Relaxed surfaces of Cs2Hf7O15 (C2/m)

Miller indices refer to the conventional cell with roughly a = 17.4 Å, b = 4.0 Å, c = 22.6 Å, beta = 98.1°. A slab's termination, or an adsorbate's site, needn't be the most stable one. Unless it was free, the lattice is the bulk crystal's, which may come from another functional.

A (100) slab (8 Cs, 28 Hf and 60 O atoms), relaxed in r2SCAN:
96
Lattice="4.0088 0 0 0 22.5497 0 0 0 35.7298" pbc="T T F"
Cs 0 14.648 8.113
O 2.004 16.649 9.157
Cs 0 18.9 9.738
O 2.004 13.911 10.155
O 2.004 1.191 10.911
Hf 2.004 15.9 10.899
O 2.004 10.843 10.978
O 0 15.698 11.455
O 2.004 20.497 11.606
Hf 2.004 12.686 11.655
Hf 2.004 2.92 11.918
O 2.004 7.697 11.905
O 2.004 17.653 11.972
O 2.004 4.86 12.172
O 0 2.85 12.341
O 0 12.792 12.286
Hf 2.004 22.311 12.271
Hf 2.004 9.544 12.448
O 2.004 14.587 12.935
O 0 22.504 12.901
O 0 9.731 13.072
Hf 2.004 19.11 13.174
Hf 2.004 6.379 13.377
Hf 0 14.906 13.447
O 2.004 1.819 13.679
O 2.004 11.515 13.664
O 0 19.397 13.667
O 0 6.581 13.999
O 2.004 21.257 14.236
Hf 0 1.995 14.275
Hf 0 11.701 14.253
O 2.004 8.476 14.479
O 0 16.371 14.712
Hf 0 21.312 14.828
O 0 13.52 14.937
Hf 0 8.607 15.081
O 2.004 18.341 15.19
O 0 3.516 15.411
O 2.004 5.575 15.492
O 0 0.56 15.654
O 0 10.446 15.76
Hf 0 18.1 15.762
Hf 0 5.487 16.101
O 0 20.112 16.32
O 0 7.468 16.639
Cs 2.004 14.661 16.911
Cs 2.004 2.185 17.396
O 0 17.543 17.665
O 0 5.007 18.065
Cs 2.004 20.365 18.334
Cs 2.004 7.889 18.818
O 0 15.082 19.091
O 0 2.437 19.409
Hf 0 17.063 19.628
Hf 0 4.45 19.968
O 0 12.104 19.97
O 0 21.99 20.076
O 2.004 16.975 20.237
O 0 19.034 20.318
O 2.004 4.209 20.54
Hf 0 13.942 20.648
O 0 9.03 20.793
Hf 0 1.237 20.902
O 0 6.179 21.017
O 2.004 14.074 21.251
O 2.004 1.292 21.494
Hf 0 10.849 21.476
Hf 0 20.554 21.455
O 0 15.969 21.731
O 0 3.153 22.063
O 2.004 11.035 22.065
O 2.004 20.73 22.05
Hf 0 7.644 22.283
Hf 2.004 16.171 22.353
Hf 2.004 3.44 22.556
O 0 12.819 22.658
O 0 0.045 22.828
O 2.004 7.963 22.795
Hf 2.004 13.005 23.281
O 0 9.758 23.444
O 0 19.699 23.389
Hf 2.004 0.238 23.459
O 2.004 17.69 23.557
O 2.004 4.897 23.757
O 2.004 14.853 23.825
Hf 2.004 19.63 23.812
O 2.004 2.053 24.124
Hf 2.004 9.864 24.075
O 0 6.851 24.275
Hf 2.004 6.65 24.83
O 2.004 11.707 24.752
O 2.004 21.359 24.819
O 2.004 8.639 25.575
Cs 0 3.65 25.992
O 2.004 5.901 26.573
Cs 0 7.901 27.617

A (110) slab (12 Cs, 42 Hf and 90 O atoms), relaxed in r2SCAN:
144
Lattice="8.964 0 0 -3.0029 22.3489 0 0 0 27.8049" pbc="T T F"
Cs 0.974 2.433 8.105
Cs -0.379 15.195 8.206
O 2.008 5.945 8.652
O 0.657 18.732 8.734
O 2.486 8.92 8.839
O 1.137 21.7 8.898
O 7.073 2.137 9.039
O 2.772 12.11 9.016
O 5.084 5.524 9.064
Hf 3.673 6.948 9.078
O 5.018 8.553 9.067
O 5.344 11.787 9.093
O 5.725 14.922 9.147
O 3.737 18.289 9.131
Hf 2.336 19.728 9.148
O 3.679 21.317 9.11
O 4.522 2.524 9.178
Hf 4.068 10.242 9.237
Hf 5.712 0.676 9.313
O 3.165 15.281 9.269
Hf 4.356 13.479 9.412
Hf 6.199 3.932 9.609
Hf 4.86 16.718 9.7
O 8.08 4.679 9.929
O -2.242 17.487 10.021
Hf 0.87 5.588 10.282
O 0.132 7.482 10.287
Hf -0.473 18.385 10.372
O -1.194 20.295 10.379
Hf 1.4 8.884 10.548
O 0.52 10.644 10.494
O 2.292 1.1 10.585
O 2.083 3.935 10.628
O 0.94 13.875 10.691
O 0.73 16.714 10.708
Hf 0.121 21.664 10.658
Hf 1.767 12.104 10.777
Hf 3.496 2.672 10.912
O 2.961 7.134 10.915
Hf 2.144 15.461 11.012
O 1.634 19.906 10.992
O 3.296 10.306 11.089
O 5.042 0.64 11.189
O 3.679 13.399 11.287
O 5.486 3.668 11.419
Cs 6.51 7.487 11.5
O 4.128 16.451 11.5
Cs 5.152 20.097 11.603
Cs -0.217 2.174 12.002
Cs -1.574 14.836 12.09
O 1.04 5.801 12.404
O -0.305 18.591 12.485
O 1.592 8.804 12.66
O 0.262 21.56 12.755
Hf 2.9 6.776 12.949
O 1.955 11.937 12.867
O 3.69 2.389 12.983
Hf 1.558 19.564 13.041
O 2.351 15.152 13.073
O 4.251 5.437 13.238
Hf 3.343 10.094 13.186
Hf 5.011 0.518 13.286
O 2.901 18.21 13.311
O 4.161 8.338 13.383
Hf 3.707 13.309 13.397
Hf 5.468 3.804 13.537
O 2.836 21.097 13.484
O 4.592 11.562 13.571
Hf 4.128 16.596 13.627
O 6.317 1.904 13.666
O 4.986 14.708 13.752
O 7.246 4.642 13.868
O 5.887 17.466 13.936
O -0.817 7.399 14.053
O -2.148 20.204 14.139
Hf 0.041 5.512 14.178
O -0.423 10.545 14.233
O 1.332 1.011 14.321
Hf -1.3 18.304 14.268
Hf 0.462 8.799 14.408
O 0.008 13.77 14.421
O 1.267 3.898 14.494
Hf -0.843 21.59 14.519
Hf 0.825 12.014 14.619
O -0.082 16.67 14.567
O 1.818 6.956 14.732
Hf 2.611 2.544 14.764
O 0.479 19.719 14.822
O 2.214 10.171 14.938
Hf 1.269 15.332 14.855
O 3.906 0.548 15.05
O 2.577 13.304 15.145
O 4.473 3.517 15.32
O 3.129 16.307 15.401
Cs 5.742 7.272 15.715
Cs 4.386 19.934 15.803
Cs 7.98 2.011 16.202
O 0.041 5.657 16.305
Cs 6.622 14.621 16.305
O -1.318 18.44 16.386
O 0.49 8.709 16.518
O -0.874 21.468 16.616
O 0.873 11.802 16.716
O 2.534 2.202 16.813
Hf 2.025 6.647 16.793
O 1.207 14.974 16.89
Hf 0.672 19.436 16.893
Hf 2.401 10.004 17.028
Hf 4.048 0.444 17.147
O 3.438 5.394 17.097
O 3.228 8.233 17.114
O 2.085 18.173 17.177
O 1.876 21.008 17.22
O 3.649 11.464 17.311
Hf 2.768 13.224 17.257
O 5.362 1.813 17.426
Hf 4.641 3.723 17.433
O 4.036 14.626 17.518
Hf 3.298 16.52 17.523
O 6.411 4.621 17.783
O 5.053 17.429 17.876
Hf -0.691 5.39 18.105
Hf -2.031 18.176 18.196
Hf -0.187 8.629 18.393
O 1.004 6.827 18.536
Hf -1.544 21.431 18.492
Hf 0.1 11.866 18.567
O -0.354 19.584 18.627
O 0.49 0.791 18.694
Hf 1.832 2.38 18.657
O 0.431 3.819 18.674
O 7.408 7.186 18.658
O -1.176 10.321 18.712
O -0.85 13.555 18.738
Hf 0.496 15.16 18.727
O -0.916 16.584 18.74
O 1.396 9.997 18.788
O 6.059 19.971 18.766
O 3.031 0.408 18.907
O 1.682 13.188 18.966
O 3.511 3.376 19.071
O 2.161 16.163 19.153
Cs 4.547 6.913 19.599
Cs 3.195 19.675 19.7

A (100) slab (16 Cs, 56 Hf and 120 O atoms), relaxed in r2SCAN:
192
Lattice="8.0176 0 0 4.0088 22.5497 0 0 0 35.7298" pbc="T T F"
Cs 8.014 7.652 7.977
Cs 4.005 10.768 8.825
O 1.878 5.793 9.192
O 6.132 5.793 9.192
Cs 4.005 3.741 9.623
Cs 8.014 3.592 9.719
O 2.013 8.691 10.154
O 5.997 8.691 10.154
Hf 2.006 6.675 10.84
Hf 6.004 6.675 10.84
O 6.01 21.379 10.895
O 10.017 21.379 10.895
O 2.09 11.68 10.964
O 5.92 11.68 10.964
O 8.014 6.918 11.446
O 4.005 6.856 11.456
O 2.012 2.09 11.603
O 5.998 2.09 11.603
Hf 1.983 9.824 11.711
Hf 6.027 9.824 11.711
O 6.001 14.832 11.87
O 10.027 14.832 11.87
Hf 6.01 19.649 11.893
Hf 10.018 19.649 11.893
O 1.989 4.981 12.033
O 6.021 4.981 12.033
O 6.009 17.697 12.128
O 10.019 17.697 12.128
Hf 2.003 0.27 12.252
Hf 6.007 0.27 12.252
O 4.005 9.762 12.294
O 8.014 9.786 12.31
O 4.005 19.711 12.313
O 8.014 19.709 12.315
Hf 6.005 12.995 12.447
Hf 10.023 12.995 12.447
O 4.005 0.059 12.882
O 8.014 0.066 12.876
O 2 7.988 12.96
O 6.01 7.988 12.96
O 8.014 12.805 13.042
O 4.005 12.817 13.064
Hf 2.002 3.481 13.167
Hf 6.008 3.481 13.167
Hf 6.008 16.178 13.333
Hf 10.02 16.178 13.333
Hf 4.005 7.618 13.44
Hf 8.014 7.616 13.448
O 4.005 3.178 13.676
O 8.014 3.171 13.669
O 1.999 11.047 13.682
O 6.011 11.047 13.682
O 6.009 20.742 13.656
O 10.018 20.742 13.656
O 8.014 15.966 13.949
O 4.005 15.968 13.954
O 2.001 1.298 14.222
O 6.009 1.298 14.222
Hf 4.005 20.572 14.248
Hf 8.014 20.575 14.248
Hf 4.005 10.84 14.266
Hf 8.014 10.847 14.279
O 6.01 14.074 14.448
O 10.018 14.074 14.448
O 4.005 6.178 14.729
O 8.014 6.173 14.729
Hf 4.005 1.253 14.812
Hf 8.014 1.251 14.808
O 4.005 9.023 14.936
O 8.014 9.025 14.939
Hf 4.005 13.948 15.061
Hf 8.014 13.957 15.057
O 2 4.209 15.206
O 6.01 4.209 15.206
O 6.01 16.981 15.437
O 10.018 16.981 15.437
O 4.005 19.046 15.378
O 8.014 19.048 15.379
O 4.005 21.999 15.629
O 8.014 22 15.632
Hf 4.005 4.443 15.771
Hf 8.014 4.44 15.773
O 4.005 12.117 15.757
O 8.014 12.129 15.761
Hf 4.005 17.079 16.059
Hf 8.014 17.082 16.059
O 4.005 2.431 16.322
O 8.014 2.429 16.32
O 4.005 15.099 16.607
O 8.014 15.101 16.604
Cs 2.002 7.86 16.902
Cs 6.008 7.86 16.902
Cs 6.009 20.384 17.37
Cs 10.018 20.384 17.37
O 4.005 4.995 17.68
O 8.014 4.993 17.681
O 4.005 17.557 18.019
O 8.014 17.559 18.018
Cs 2.001 2.168 18.328
Cs 6.009 2.168 18.328
Cs 6.008 14.692 18.797
Cs 10.02 14.692 18.797
O 4.005 7.453 19.092
O 8.014 7.451 19.094
O 4.005 20.121 19.377
O 8.014 20.123 19.379
Hf 4.005 5.473 19.64
Hf 8.014 5.47 19.64
O 4.005 10.435 19.942
O 8.014 10.423 19.938
Hf 4.005 18.109 19.928
Hf 8.014 18.112 19.926
O 4.005 0.553 20.07
O 8.014 0.552 20.067
O 4.005 3.506 20.321
O 8.014 3.504 20.32
O 2 5.571 20.262
O 6.01 5.571 20.262
O 6.01 18.343 20.493
O 10.018 18.343 20.493
Hf 4.005 8.604 20.638
Hf 8.014 8.595 20.642
O 4.005 13.529 20.762
O 8.014 13.527 20.76
Hf 4.005 21.299 20.887
Hf 8.014 21.301 20.89
O 4.005 16.375 20.969
O 8.014 16.379 20.969
O 2 8.478 21.25
O 6.01 8.478 21.25
Hf 4.005 11.712 21.433
Hf 8.014 11.705 21.42
Hf 4.005 1.98 21.451
Hf 8.014 1.978 21.451
O 6.009 21.254 21.477
O 10.019 21.254 21.477
O 4.005 6.585 21.745
O 8.014 6.586 21.75
O 2.001 1.81 22.043
O 6.009 1.81 22.043
O 6.011 11.505 22.017
O 10.016 11.505 22.017
O 4.005 19.374 22.023
O 8.014 19.381 22.029
Hf 4.005 14.935 22.259
Hf 8.014 14.936 22.251
Hf 2.002 6.374 22.366
Hf 6.008 6.374 22.366
Hf 6.008 19.072 22.532
Hf 10.019 19.072 22.532
O 4.005 9.735 22.634
O 8.014 9.747 22.657
O 6.01 14.564 22.739
O 10.017 14.564 22.739
O 4.005 22.493 22.817
O 8.014 22.486 22.823
Hf 2.005 9.557 23.252
Hf 6.005 9.557 23.252
O 4.005 2.842 23.386
O 8.014 2.843 23.384
O 4.005 12.79 23.405
O 8.014 12.767 23.389
Hf 6.007 22.282 23.446
Hf 10.02 22.282 23.446
O 2.001 4.855 23.571
O 6.009 4.855 23.571
O 6.021 17.571 23.666
O 10.006 17.571 23.666
Hf 2 2.903 23.805
Hf 6.01 2.903 23.805
O 2.009 7.72 23.828
O 6.001 7.72 23.828
Hf 6.027 12.728 23.988
Hf 10.001 12.728 23.988
O 5.998 20.462 24.096
O 10.029 20.462 24.096
O 4.005 15.696 24.243
O 8.014 15.634 24.253
O 2.09 10.872 24.735
O 5.92 10.872 24.735
O 1.999 1.173 24.804
O 6.01 1.173 24.804
Hf 6.004 15.877 24.859
Hf 10.023 15.877 24.859
O 5.997 13.861 25.545
O 10.031 13.861 25.545
Cs 8.014 18.96 25.98
Cs 4.005 18.811 26.076
O 6.132 16.759 26.507
O 9.895 16.759 26.507
Cs 4.005 11.784 26.873
Cs 8.014 14.9 27.722
